Relaxed structures from a DFT study of Ag on Ru's site at the coherent twin boundary on (10-11) in Ru (P63/mmc)

They can include metastable forms and reference structures, such as a clean host or a free molecule. Learned potentials proposed many of the starting structures, and made any amorphous part.

A guest at one site (AgRu251), relaxed in r2SCAN:
252
Lattice="0 -9.7272 0 9.465 4.8636 0 0 0 37.0777" pbc="T T T"
Ru 0.004 -4.653 0.804
Ru 5.405 -4.653 0.804
Ru 8.109 -4.654 0.802
Ru 2.704 -4.587 0.815
Ru 1.334 0.163 0.787
Ru 4.074 0.163 0.787
Ru 6.765 0.21 0.802
Ag 2.704 -7.266 1.142
Ru 1.35 -2.404 1.145
Ru 4.059 -2.404 1.145
Ru 6.775 -2.409 1.147
Ru 9.425 -2.405 1.148
Ru 5.448 2.458 1.148
Ru 8.099 2.455 1.147
Ru 5.411 -0.919 2.849
Ru 9.463 3.944 2.849
Ru 6.764 -5.766 2.86
Ru 1.336 -5.728 2.891
Ru 4.072 -5.728 2.891
Ru 2.704 -0.899 2.853
Ru 8.11 -0.903 2.86
Ru 1.333 -8.403 3.235
Ru 2.704 -3.525 3.201
Ru 5.415 -3.523 3.207
Ru 8.116 -3.528 3.202
Ru 4.076 1.324 3.235
Ru 6.758 1.336 3.202
Ru 9.458 1.341 3.207
Ru 2.704 -6.901 4.92
Ru 5.412 -6.901 4.931
Ru 1.352 -2.04 4.927
Ru 4.057 -2.04 4.927
Ru 6.757 -2.039 4.929
Ru 9.462 -2.037 4.931
Ru 8.116 2.825 4.929
Ru 0.006 -9.511 5.236
Ru 6.762 -4.659 5.247
Ru 2.704 0.199 5.242
Ru 5.402 0.216 5.236
Ru 8.112 0.205 5.247
Ru 1.347 -4.652 5.255
Ru 4.062 -4.652 5.255
Ru 1.352 -8.026 6.948
Ru -0.001 -3.166 6.946
Ru 2.704 -3.172 6.944
Ru 5.409 -3.166 6.946
Ru 8.114 -3.169 6.946
Ru 4.056 1.701 6.948
Ru 6.76 1.694 6.946
Ru 2.704 -5.757 7.328
Ru 5.41 -5.745 7.335
Ru 1.351 -0.876 7.338
Ru 4.058 -0.876 7.338
Ru 6.764 -0.882 7.342
Ru 9.464 -0.882 7.335
Ru 8.11 3.982 7.342
Ru 0 -9.18 9.219
Ru 1.352 -6.94 9.224
Ru 4.057 -6.94 9.224
Ru 1.353 -4.315 9.226
Ru 4.056 -4.315 9.226
Ru 6.759 -4.317 9.224
Ru 0.001 -2.075 9.221
Ru 2.704 -2.076 9.219
Ru 5.408 -2.075 9.221
Ru 8.113 -2.077 9.222
Ru 2.704 0.546 9.218
Ru 5.409 0.547 9.219
Ru 8.114 0.547 9.224
Ru 6.761 2.786 9.222
Ru 0 -5.746 11.108
Ru 2.704 -5.745 11.106
Ru 5.409 -5.746 11.108
Ru 1.353 -0.883 11.108
Ru 4.056 -0.883 11.108
Ru 6.76 -0.884 11.109
Ru 8.113 3.98 11.109
Ru 1.352 -8.032 11.499
Ru 0 -3.168 11.496
Ru 2.704 -3.168 11.496
Ru 5.408 -3.168 11.496
Ru 8.113 -3.169 11.498
Ru 4.057 1.695 11.499
Ru 6.761 1.695 11.498
Ru 0 -9.522 13.196
Ru 1.352 -4.659 13.197
Ru 4.056 -4.659 13.197
Ru 6.76 -4.66 13.196
Ru 2.704 0.205 13.196
Ru 5.409 0.205 13.196
Ru 8.113 0.204 13.196
Ru 0 -6.906 13.517
Ru 2.704 -6.906 13.516
Ru 5.408 -6.906 13.517
Ru 1.352 -2.042 13.517
Ru 4.057 -2.042 13.517
Ru 6.761 -2.042 13.517
Ru 8.113 2.821 13.517
Ru 1.352 -8.392 15.237
Ru 0 -3.528 15.237
Ru 2.704 -3.528 15.236
Ru 5.408 -3.528 15.237
Ru 8.113 -3.528 15.237
Ru 4.057 1.335 15.237
Ru 6.761 1.335 15.237
Ru 1.352 -5.77 15.583
Ru 4.057 -5.77 15.583
Ru 6.761 -5.77 15.583
Ru 0 -0.907 15.583
Ru 2.704 -0.907 15.583
Ru 5.408 -0.907 15.583
Ru 8.113 -0.907 15.583
Ru 0 -7.266 17.289
Ru 2.704 -7.265 17.289
Ru 1.352 -2.402 17.289
Ru 4.057 -2.402 17.289
Ru 6.761 -2.402 17.289
Ru 5.408 2.462 17.289
Ru 8.113 2.461 17.289
Ru 0 -4.647 17.63
Ru 2.704 -4.647 17.63
Ru 5.409 -4.647 17.63
Ru 8.113 -4.647 17.63
Ru 1.352 0.217 17.631
Ru 4.056 0.217 17.631
Ru 6.761 0.217 17.63
Ru 1.352 -6.137 19.343
Ru 4.056 -6.137 19.343
Ru 6.761 -6.137 19.343
Ru 0 -1.274 19.343
Ru 2.704 -1.274 19.343
Ru 5.408 -1.274 19.343
Ru 8.113 -1.274 19.343
Ru 0 -8.382 19.684
Ru 1.352 -3.518 19.684
Ru 4.056 -3.518 19.684
Ru 6.761 -3.518 19.684
Ru 2.704 1.345 19.684
Ru 5.408 1.345 19.684
Ru 8.113 1.345 19.684
Ru 0 -5.014 21.39
Ru 2.704 -5.013 21.39
Ru 5.409 -5.014 21.39
Ru 8.113 -5.014 21.39
Ru 1.352 -0.15 21.39
Ru 4.056 -0.15 21.39
Ru 6.761 -0.15 21.39
Ru 1.352 -7.256 21.737
Ru 4.056 -7.256 21.737
Ru 0 -2.392 21.737
Ru 2.704 -2.392 21.737
Ru 5.409 -2.392 21.737
Ru 8.113 -2.392 21.737
Ru 6.761 2.472 21.737
Ru 0 -8.742 23.457
Ru 1.352 -3.878 23.456
Ru 4.056 -3.878 23.456
Ru 6.761 -3.878 23.457
Ru 2.704 0.985 23.457
Ru 5.408 0.985 23.457
Ru 8.113 0.985 23.457
Ru 0 -6.125 23.777
Ru 2.704 -6.125 23.777
Ru 5.409 -6.125 23.777
Ru 1.352 -1.261 23.777
Ru 4.056 -1.261 23.777
Ru 6.761 -1.261 23.777
Ru 8.112 3.603 23.777
Ru 1.353 -7.615 25.476
Ru 4.056 -7.615 25.476
Ru 0 -2.752 25.475
Ru 2.704 -2.752 25.476
Ru 5.409 -2.752 25.475
Ru 8.113 -2.752 25.476
Ru 6.76 2.112 25.476
Ru 1.352 -5.037 25.866
Ru 4.057 -5.037 25.866
Ru 6.761 -5.037 25.865
Ru 0 -0.174 25.866
Ru 2.704 -0.174 25.866
Ru 5.408 -0.174 25.866
Ru 8.113 -0.173 25.865
Ru 1.352 -8.708 27.751
Ru 0 -6.468 27.751
Ru 2.704 -6.467 27.752
Ru 5.409 -6.468 27.751
Ru 0 -3.843 27.752
Ru 2.704 -3.844 27.752
Ru 5.408 -3.843 27.752
Ru 8.113 -3.844 27.752
Ru 1.353 -1.604 27.75
Ru 4.056 -1.604 27.75
Ru 6.761 -1.603 27.751
Ru 4.057 1.019 27.751
Ru 6.761 1.02 27.752
Ru 8.112 3.26 27.751
Ru 1.351 -5.039 29.637
Ru 4.058 -5.039 29.637
Ru 6.761 -5.04 29.636
Ru 0 -0.175 29.637
Ru 2.704 -0.178 29.636
Ru 5.408 -0.175 29.637
Ru 8.113 -0.176 29.636
Ru 1.351 -7.616 30.027
Ru 4.058 -7.616 30.027
Ru 0 -2.755 30.03
Ru 2.704 -2.756 30.028
Ru 5.408 -2.755 30.03
Ru 8.111 -2.752 30.027
Ru 6.762 2.111 30.027
Ru 2.704 -6.128 31.722
Ru 5.411 -6.126 31.729
Ru 1.352 -1.265 31.724
Ru 4.056 -1.265 31.724
Ru 6.761 -1.264 31.727
Ru 9.463 -1.262 31.729
Ru 8.113 3.6 31.727
Ru 1.352 -3.885 32.043
Ru 4.057 -3.885 32.043
Ru 6.762 -3.878 32.044
Ru 9.463 -3.881 32.047
Ru 2.704 0.989 32.048
Ru 5.41 0.982 32.047
Ru 8.111 0.985 32.044
Ru 1.351 -7.266 33.76
Ru 4.058 -7.266 33.76
Ru 2.704 -2.394 33.763
Ru 5.41 -2.393 33.771
Ru 8.11 -2.397 33.768
Ru 6.763 2.466 33.768
Ru 9.463 2.471 33.771
Ru 0.01 -5.026 34.124
Ru 2.704 -5.01 34.12
Ru 5.398 -5.026 34.124
Ru 8.113 -5.013 34.114
Ru 1.346 -0.157 34.106
Ru 4.063 -0.157 34.106
Ru 6.761 -0.149 34.114
Ru 0.004 -8.385 35.828
Ru 1.349 -3.517 35.824
Ru 4.059 -3.517 35.824
Ru 6.762 -3.523 35.824
Ru 2.704 1.305 35.778
Ru 5.405 1.342 35.828
Ru 8.112 1.341 35.824
Ru 1.336 -6.128 36.13
Ru 4.073 -6.128 36.13
Ru 6.76 -6.142 36.163
Ru 2.704 -1.275 36.164
Ru 5.414 -1.283 36.162
Ru 8.114 -1.279 36.163
Ru 9.459 3.58 36.162

A guest at one site (AgRu251), relaxed in r2SCAN:
252
Lattice="0 -9.7272 0 9.465 4.8636 0 0 0 37.0777" pbc="T T T"
Ru 2.706 -4.647 0.804
Ru 5.423 -4.642 0.802
Ru 8.074 -4.646 0.802
Ag 1.352 0.215 0.803
Ru 4.095 0.218 0.802
Ru 6.747 0.222 0.802
Ru 9.463 0.216 0.804
Ru 1.352 -2.463 1.134
Ru 4.053 -2.398 1.147
Ru 6.757 -2.397 1.147
Ru 5.412 2.467 1.147
Ru 8.116 2.465 1.147
Ru 2.722 -7.215 1.163
Ru 9.448 -2.351 1.163
Ru 1.352 -5.771 2.856
Ru 4.063 -5.764 2.858
Ru 6.761 -5.768 2.857
Ru 2.72 -0.919 2.892
Ru 5.408 -0.904 2.857
Ru 8.107 -0.9 2.858
Ru 9.449 3.944 2.892
Ru 1.352 -8.353 3.249
Ru 2.707 -3.532 3.202
Ru 5.41 -3.525 3.203
Ru 8.117 -3.528 3.198
Ru 4.052 1.335 3.198
Ru 6.76 1.339 3.203
Ru 9.462 1.332 3.202
Ru 2.711 -6.9 4.935
Ru 5.407 -6.908 4.926
Ru 1.352 -2.049 4.92
Ru 4.045 -2.031 4.916
Ru 6.762 -2.045 4.926
Ru 9.458 -2.036 4.935
Ru 8.125 2.833 4.916
Ru 4.059 -4.66 5.242
Ru 6.758 -4.657 5.246
Ru 5.412 0.207 5.246
Ru 8.11 0.204 5.242
Ru 0 -9.514 5.253
Ru 1.352 -4.66 5.251
Ru 2.705 0.213 5.253
Ru 1.352 -8.037 6.946
Ru -0.001 -3.164 6.949
Ru 2.705 -3.164 6.949
Ru 5.409 -3.172 6.949
Ru 8.111 -3.168 6.944
Ru 4.059 1.696 6.944
Ru 6.76 1.692 6.949
Ru 0 -5.743 7.337
Ru 2.704 -5.743 7.337
Ru 5.41 -5.748 7.334
Ru 1.352 -0.882 7.342
Ru 4.058 -0.886 7.333
Ru 6.76 -0.884 7.334
Ru 8.111 3.978 7.333
Ru 0.001 -9.18 9.224
Ru 1.352 -6.938 9.221
Ru 4.056 -6.941 9.222
Ru 1.352 -4.314 9.222
Ru 4.057 -4.315 9.217
Ru 6.758 -4.316 9.223
Ru 2.706 -2.076 9.223
Ru 5.409 -2.076 9.222
Ru 8.113 -2.077 9.222
Ru 2.703 0.548 9.224
Ru 5.411 0.547 9.223
Ru 8.112 0.548 9.217
Ru 6.76 2.788 9.222
Ru 9.463 2.788 9.223
Ru 0 -5.748 11.109
Ru 2.704 -5.748 11.109
Ru 5.409 -5.747 11.107
Ru 1.352 -0.883 11.106
Ru 4.057 -0.882 11.108
Ru 6.761 -0.884 11.107
Ru 8.112 3.982 11.108
Ru 1.352 -8.032 11.497
Ru 0 -3.169 11.498
Ru 2.704 -3.169 11.498
Ru 5.408 -3.169 11.497
Ru 8.112 -3.167 11.498
Ru 4.057 1.696 11.498
Ru 6.761 1.694 11.497
Ru 0 -9.523 13.196
Ru 1.352 -4.659 13.196
Ru 4.056 -4.659 13.196
Ru 6.76 -4.659 13.196
Ru 2.704 0.205 13.196
Ru 5.409 0.204 13.196
Ru 8.113 0.205 13.196
Ru 0 -6.906 13.517
Ru 2.704 -6.906 13.517
Ru 5.409 -6.906 13.517
Ru 1.352 -2.042 13.516
Ru 4.056 -2.042 13.517
Ru 6.761 -2.042 13.517
Ru 8.113 2.822 13.517
Ru 1.352 -8.392 15.237
Ru 0 -3.529 15.237
Ru 2.704 -3.529 15.237
Ru 5.409 -3.528 15.237
Ru 8.113 -3.528 15.236
Ru 4.056 1.335 15.236
Ru 6.76 1.335 15.237
Ru 1.352 -5.771 15.583
Ru 4.057 -5.77 15.583
Ru 6.761 -5.771 15.583
Ru 0 -0.907 15.583
Ru 2.704 -0.907 15.583
Ru 5.408 -0.907 15.583
Ru 8.113 -0.907 15.583
Ru 0 -7.266 17.289
Ru 2.704 -7.266 17.289
Ru 1.352 -2.402 17.289
Ru 4.056 -2.402 17.289
Ru 6.761 -2.402 17.289
Ru 5.409 2.461 17.289
Ru 8.113 2.462 17.289
Ru 0 -4.647 17.63
Ru 2.704 -4.647 17.63
Ru 5.408 -4.647 17.63
Ru 8.113 -4.647 17.63
Ru 1.352 0.217 17.63
Ru 4.056 0.217 17.63
Ru 6.761 0.217 17.63
Ru 1.352 -6.138 19.343
Ru 4.056 -6.137 19.343
Ru 6.761 -6.138 19.343
Ru 0 -1.274 19.343
Ru 2.704 -1.274 19.343
Ru 5.409 -1.274 19.343
Ru 8.113 -1.274 19.343
Ru 0 -8.382 19.684
Ru 1.352 -3.518 19.684
Ru 4.056 -3.519 19.684
Ru 6.761 -3.519 19.684
Ru 2.704 1.345 19.684
Ru 5.409 1.345 19.684
Ru 8.113 1.345 19.684
Ru 0 -5.014 21.39
Ru 2.704 -5.014 21.39
Ru 5.409 -5.014 21.39
Ru 8.113 -5.014 21.39
Ru 1.352 -0.15 21.39
Ru 4.056 -0.15 21.39
Ru 6.761 -0.15 21.39
Ru 1.352 -7.256 21.737
Ru 4.056 -7.256 21.737
Ru 0 -2.392 21.736
Ru 2.704 -2.392 21.736
Ru 5.409 -2.392 21.737
Ru 8.113 -2.393 21.737
Ru 6.761 2.471 21.737
Ru 0 -8.742 23.457
Ru 1.352 -3.879 23.456
Ru 4.056 -3.879 23.457
Ru 6.761 -3.879 23.456
Ru 2.704 0.985 23.457
Ru 5.408 0.985 23.456
Ru 8.113 0.985 23.457
Ru 0 -6.125 23.777
Ru 2.704 -6.125 23.777
Ru 5.408 -6.125 23.777
Ru 1.352 -1.262 23.777
Ru 4.056 -1.262 23.777
Ru 6.761 -1.261 23.777
Ru 8.113 3.602 23.777
Ru 1.352 -7.615 25.476
Ru 4.056 -7.616 25.476
Ru 0 -2.752 25.476
Ru 2.704 -2.752 25.476
Ru 5.409 -2.752 25.475
Ru 8.113 -2.753 25.476
Ru 6.761 2.112 25.475
Ru 1.352 -5.037 25.866
Ru 4.056 -5.038 25.866
Ru 6.76 -5.038 25.865
Ru 0 -0.174 25.865
Ru 2.704 -0.174 25.865
Ru 5.409 -0.174 25.865
Ru 8.113 -0.175 25.866
Ru 4.057 -1.605 27.75
Ru 8.112 3.259 27.75
Ru 1.352 -8.708 27.752
Ru 0 -6.468 27.752
Ru 2.704 -6.468 27.752
Ru 5.408 -6.468 27.751
Ru 0 -3.844 27.751
Ru 2.704 -3.844 27.751
Ru 5.409 -3.844 27.751
Ru 8.113 -3.845 27.752
Ru 1.352 -1.603 27.752
Ru 6.761 -1.604 27.751
Ru 4.056 1.019 27.752
Ru 6.761 1.019 27.751
Ru 1.352 -5.039 29.639
Ru 4.056 -5.04 29.638
Ru 6.759 -5.039 29.637
Ru 0.001 -0.175 29.636
Ru 2.703 -0.175 29.636
Ru 5.41 -0.175 29.637
Ru 8.114 -0.177 29.638
Ru 1.352 -7.615 30.028
Ru 4.057 -7.617 30.028
Ru 0.001 -2.754 30.028
Ru 2.703 -2.754 30.028
Ru 5.408 -2.754 30.027
Ru 8.112 -2.753 30.028
Ru 6.761 2.109 30.027
Ru 2.706 -6.133 31.724
Ru 5.41 -6.126 31.721
Ru 1.352 -1.256 31.732
Ru 4.058 -1.266 31.726
Ru 6.759 -1.263 31.721
Ru 9.463 -1.269 31.724
Ru 8.112 3.598 31.726
Ru -0.001 -8.75 32.044
Ru 1.352 -3.877 32.049
Ru 4.057 -3.883 32.046
Ru 6.762 -3.88 32.047
Ru 2.705 0.977 32.044
Ru 5.407 0.984 32.047
Ru 8.112 0.981 32.046
Ru 1.352 -7.251 33.771
Ru 4.05 -7.269 33.778
Ru 2.71 -2.4 33.759
Ru 5.409 -2.393 33.766
Ru 8.119 -2.406 33.778
Ru 6.76 2.47 33.766
Ru 9.46 2.464 33.759
Ru -0.001 -5.017 34.114
Ru 2.705 -5.017 34.114
Ru 5.405 -5.019 34.112
Ru 8.109 -5.02 34.109
Ru 1.352 -0.157 34.12
Ru 4.06 -0.156 34.109
Ru 6.764 -0.155 34.112
Ru 1.352 -3.523 35.825
Ru 4.063 -3.526 35.82
Ru 6.765 -3.521 35.824
Ru 9.443 -3.51 35.792
Ru 5.405 1.343 35.824
Ru 8.107 1.338 35.82
Ru 2.726 1.353 35.792
Ru 2.721 -1.32 36.13
Ru 9.449 3.544 36.13
Ru 1.352 -6.149 36.166
Ru 4.059 -6.127 36.171
Ru 6.757 -6.144 36.161
Ru 5.412 -1.28 36.161
Ru 8.11 -1.264 36.171
